Computed properties of Hf4Sn2Bi5Sb (Fmm2)

This crystal was derived from Hf2SnSb3 (P-4m2; itself a constructed crystal) by replacing 83.3% of the Sb by Bi in an ordered pattern.

The geometry is from r2SCAN (500 eV cutoff) under symmetry constraints. Values from the hybrid HSE06 and PBEsol follow a separate relaxation.

Computing times, on virtual CPUs of a shared AMD EPYC server
Method | k-points | One run
r2SCAN | 5×5×5 | 2.5 min on 1 CPU
PBEsol | 5×5×5 | 94 s on 1 CPU
HSE06 | 5×5×5 | 83 s on 12 CPUs
HSE03 | 5×5×5 | 84 s on 12 CPUs
One run is the wall time to compute the 12-atom cell from scratch, at fixed geometry with those k-points, plus any analysis of its bands, orbitals and charges, which differs between methods.

HSE06 tends to make a metal's bands too wide and its moments too large, so a GGA is often nearer to measurement. The density of states is a broadened average over interpolated bands, and can be 20% or more from the value at the Fermi level itself.

{"space_group": "Fmm2 (No. 42)", "abc_angstrom": [8.34, 8.342, 17.607], "angles": [90, 90, 90], "sites": [["Sn", "8c", 0, 0.2502, 0.2501], ["Bi", "8d", 0.2496, 0, 0.25], ["Bi", "8b", 0.25, 0.25, 0.059], ["Bi", "4a", 0, 0, 0.4409], ["Sb", "4a", 0, 0, 0.9408], ["Hf", "8b", 0.25, 0.25, 0.3833], ["Hf", "4a", 0, 0, 0.6178], ["Hf", "4a", 0, 0, 0.1156]]}

Property | r2SCAN | HSE06 | PBEsol
Formation energy (eV/atom) | −0.168 | −0.220 | −0.206
Volume per atom (Å³) | 25.52 | 25.29 | 24.85
Bulk modulus (GPa) | n/a | n/a | 87
Density of states within 0.4 eV of E_F (states/eV per atom) | 0.39 | 0.33 | 0.41
Shear modulus (GPa) | n/a | n/a | 42
Debye temperature from elasticity (K) | n/a | n/a | 214

It has no band gap in r2SCAN, and the states at the Fermi level are mainly Hf d and Bi p. It has none in HSE06 or HSE03 either.

At 0 K, r2SCAN finds no imaginary vibration at the zone centre. Its r2SCAN energy of mixing from Hf2SnSb3 and Hf2SnBi3 in the P-4m2 structure is +12 meV/atom.